Relaxed crystal structures

BaEr2Se4 (Pnma), relaxed in HSEsol:
{"group": "Pnma", "cell": {"a": 12.563, "b": 4.119, "c": 14.87}, "sites": [["Ba", "4c", 0.2408, 0.25, 0.1647], ["Er", "4c", 0.0644, 0.25, 0.3915], ["Er", "4c", 0.0791, 0.25, 0.9002], ["Se", "4c", 0.0846, 0.25, 0.5772], ["Se", "4c", 0.2937, 0.25, 0.838], ["Se", "4c", 0.3744, 0.25, 0.5246], ["Se", "4c", 0.4757, 0.25, 0.2831]]}

BaTiSe3 (P63mc), relaxed in HSEsol:
{"group": "P6_3mc", "cell": {"a": 7.008, "c": 5.976}, "sites": [["Ba", "2b", "1/3", "2/3", 0.778], ["Ti", "2a", 0, 0, -0.0155], ["Se", "6c", 0.1685, 0.337, 0.2687]]}

BaGa2Se4 (Cccm), relaxed in HSEsol:
{"group": "Cccm", "cell": {"a": 6.245, "b": 11.23, "c": 11.285}, "sites": [["Ba", "4a", 0, 0, 0.25], ["Ga", "8l", 0.001, 0.2587, 0], ["Se", "8k", 0.25, 0.25, 0.1627], ["Se", "8l", 0.7629, 0.0875, 0]]}

BaGa2GeSe6 (P3), no spin, relaxed in HSEsol:
{"group": "P3", "cell": {"a": 9.995, "c": 9.071}, "sites": [["Ba", "1a", 0, 0, 0], ["Ba", "1c", "2/3", "1/3", 0.3606], ["Ba", "1b", "1/3", "2/3", 0.6993], ["Ge", "3d", 0.7679, 0.8099, 0.4299], ["Ga", "3d", 0.4379, 0.152, 0.7598], ["Ga", "3d", 0.0988, 0.4747, 0.0854], ["Se", "3d", 0.9577, 0.7657, 0.318], ["Se", "3d", 0.6168, 0.0908, 0.6513], ["Se", "3d", 0.2879, 0.4228, 0.9896], ["Se", "3d", 0.7443, 0.8114, 0.6853], ["Se", "3d", 0.4026, 0.1431, 1.0195], ["Se", "3d", 0.0776, 0.471, 0.3527]]}

BaGa2SnSe6 (P1), relaxed in HSEsol:
{"group": "P1", "cell": {"a": 6.539, "b": 6.588, "c": 6.703, "alpha": 98.31, "beta": 102.07, "gamma": 99.2}, "sites": [["Ba", "1a", 0, 0, 0], ["Sn", "1a", 0.1864, 0.443, 0.5717], ["Ga", "1a", 0.606, 0.1456, 0.416], ["Ga", "1a", 0.4709, 0.5808, 0.1542], ["Se", "1a", 0.271, 0.0833, 0.5114], ["Se", "1a", 0.5466, 0.2401, 0.0829], ["Se", "1a", 0.1168, 0.5351, 0.2145], ["Se", "1a", 0.4208, 0.7362, 0.8467], ["Se", "1a", 0.8535, 0.3792, 0.7062], ["Se", "1a", 0.7481, 0.8346, 0.3876]]}

BaZnGe2Se6 (P1), relaxed in HSEsol:
{"group": "P1", "cell": {"a": 6.515, "b": 6.415, "c": 6.612, "alpha": 97.53, "beta": 101.67, "gamma": 101}, "sites": [["Ba", "1a", 0, 0, 0], ["Zn", "1a", 0.1746, 0.4682, 0.5861], ["Ge", "1a", 0.5845, 0.1881, 0.4516], ["Ge", "1a", 0.435, 0.6182, 0.1602], ["Se", "1a", 0.2489, 0.1108, 0.5237], ["Se", "1a", 0.5424, 0.2855, 0.113], ["Se", "1a", 0.0979, 0.5552, 0.2326], ["Se", "1a", 0.4153, 0.76, 0.8532], ["Se", "1a", 0.8514, 0.401, 0.7259], ["Se", "1a", 0.7237, 0.8711, 0.402]]}

BaZnGe2Se6 (P31), no spin, relaxed in HSEsol:
{"group": "P3_1", "cell": {"a": 9.973, "c": 9.114}, "sites": [["Ba", "3a", 0.6456, 0.6596, 0], ["Zn", "3a", 0.438, 0.476, 0.4037], ["Ge", "3a", 0.8543, 0.6174, 0.3966], ["Ge", "3a", 0.7107, 0.9008, 0.4058], ["Se", "3a", 0.629, 0.4315, 0.2859], ["Se", "3a", 0.9062, 0.8599, 0.2994], ["Se", "3a", 0.4728, 0.7203, 0.3106], ["Se", "3a", 0.4047, 0.4722, 0.666], ["Se", "3a", 0.8514, 0.6075, 0.659], ["Se", "3a", 0.7478, 0.9436, 0.6561]]}

BaTaSe3 (P63/mmc), relaxed in HSEsol:
{"group": "P6_3/mmc", "cell": {"a": 7.133, "c": 5.808}, "sites": [["Ba", "2c", "1/3", "2/3", 0.25], ["Ta", "2a", 0, 0, 0], ["Se", "6h", 0.8266, 0.6532, 0.25]]}

Ba2TaIrSe6 (P-3m1), relaxed in HSEsol:
{"group": "P-3m1", "cell": {"a": 7.02, "c": 5.969}, "sites": [["Ba", "2d", "1/3", "2/3", 0.7241], ["Ta", "1a", 0, 0, 0], ["Ir", "1b", 0, 0, 0.5], ["Se", "6i", 0.1673, 0.8327, 0.2591]]}

BaB2Se6 (Cmce), relaxed in HSEsol:
{"group": "Cmce", "cell": {"a": 11.208, "b": 7.622, "c": 10.35}, "sites": [["Ba", "4b", 0.5, 0, 0], ["B", "8d", 0.1138, 0, 0], ["Se", "8f", 0, 0.8981, 0.1368], ["Se", "16g", 0.2099, 0.1854, 0.0933]]}

BaZnSn2Se6 (P1), relaxed in HSEsol:
{"group": "P1", "cell": {"a": 6.749, "b": 6.639, "c": 6.652, "alpha": 99.64, "beta": 98.43, "gamma": 100}, "sites": [["Ba", "1a", 0, 0, 0], ["Zn", "1a", 0.1293, 0.449, 0.5827], ["Sn", "1a", 0.5569, 0.1725, 0.4625], ["Sn", "1a", 0.408, 0.5944, 0.1458], ["Se", "1a", 0.2003, 0.0961, 0.5285], ["Se", "1a", 0.5122, 0.242, 0.0939], ["Se", "1a", 0.0612, 0.5298, 0.2375], ["Se", "1a", 0.367, 0.7371, 0.8227], ["Se", "1a", 0.8253, 0.3976, 0.744], ["Se", "1a", 0.7095, 0.8463, 0.3878]]}

Ba2HfTiSe6 (P3m1), relaxed in HSEsol:
{"group": "P3m1", "cell": {"a": 7.044, "c": 6.135}, "sites": [["Ba", "1b", "1/3", "2/3", 0.755], ["Ba", "1c", "2/3", "1/3", 0.29], ["Hf", "1a", 0, 0, 1.0076], ["Ti", "1a", 0, 0, 0.5072], ["Se", "3d", 0.1703, 0.8297, 0.2765], ["Se", "3d", 0.8291, 0.1709, 0.7556]]}

RaBaTi2Se6 (P3m1), relaxed in HSEsol:
{"group": "P3m1", "cell": {"a": 7.054, "c": 5.99}, "sites": [["Ba", "1b", "1/3", "2/3", 0.782], ["Ra", "1c", "2/3", "1/3", 0.2777], ["Ti", "1a", 0, 0, 0.9868], ["Ti", "1a", 0, 0, 0.4864], ["Se", "3d", 0.1677, 0.8323, 0.2715], ["Se", "3d", 0.8327, 0.1673, 0.7712]]}

RaBaTi2Se6 (Pmc21), relaxed in r2SCAN:
{"group": "Pmc2_1", "cell": {"a": 7.147, "b": 12.352, "c": 6.154}, "sites": [["Ba", "2a", 0, 0.3409, 0.015], ["Ra", "2b", 0.5, 0.8405, 0.0582], ["Ti", "2a", 0, 0.9846, 0.3744], ["Ti", "2b", 0.5, 0.4801, 0.2593], ["Se", "2a", 0, 0.8381, 0.0872], ["Se", "2b", 0.5, 0.338, 0.974], ["Se", "4c", 0.2475, 0.0901, 0.0971], ["Se", "4c", 0.7505, 0.5865, -0.0105]]}

RaBaTi2Se6 (Pmc21), no spin, relaxed in HSEsol:
{"group": "Pmc2_1", "cell": {"a": 7.03, "b": 12.158, "c": 6.043}, "sites": [["Ba", "2a", 0, 0.3406, 0.015], ["Ra", "2b", 0.5, 0.8404, 0.0566], ["Ti", "2a", 0, 0.985, 0.368], ["Ti", "2b", 0.5, 0.4808, 0.2606], ["Se", "2a", 0, 0.8365, 0.0811], ["Se", "2b", 0.5, 0.3361, 0.9762], ["Se", "4c", 0.2483, 0.0902, 0.0947], ["Se", "4c", 0.7511, 0.5861, 0.9955]]}

RaBaTi2Se6 (Pmn21), relaxed in HSEsol:
{"group": "Pmn2_1", "cell": {"a": 7.029, "b": 12.19, "c": 5.981}, "sites": [["Ba", "2a", 0, 0.087, 0.005], ["Ra", "2a", 0, 0.4125, 0.5064], ["Ti", "2a", 0, 0.732, 0.2804], ["Ti", "2a", 0, 0.7733, 0.7808], ["Se", "2a", 0, 0.588, 0.9907], ["Se", "2a", 0, 0.9161, 0.4902], ["Se", "4b", 0.2507, 0.8404, 0.0157], ["Se", "4b", 0.2517, 0.6659, 0.5152]]}

BaZnSn2Se6 (P1), relaxed in r2SCAN:
{"group": "P1", "cell": {"a": 6.853, "b": 6.745, "c": 6.743, "alpha": 99.76, "beta": 98.44, "gamma": 100.14}, "sites": [["Ba", "1a", 0, 0, 0], ["Zn", "1a", 0.131, 0.4484, 0.5829], ["Sn", "1a", 0.5578, 0.1741, 0.4626], ["Sn", "1a", 0.4077, 0.5944, 0.1468], ["Se", "1a", 0.2039, 0.1005, 0.5299], ["Se", "1a", 0.5122, 0.2447, 0.0961], ["Se", "1a", 0.0648, 0.5304, 0.2416], ["Se", "1a", 0.3664, 0.7328, 0.824], ["Se", "1a", 0.8281, 0.3983, 0.7398], ["Se", "1a", 0.707, 0.8485, 0.3874]]}
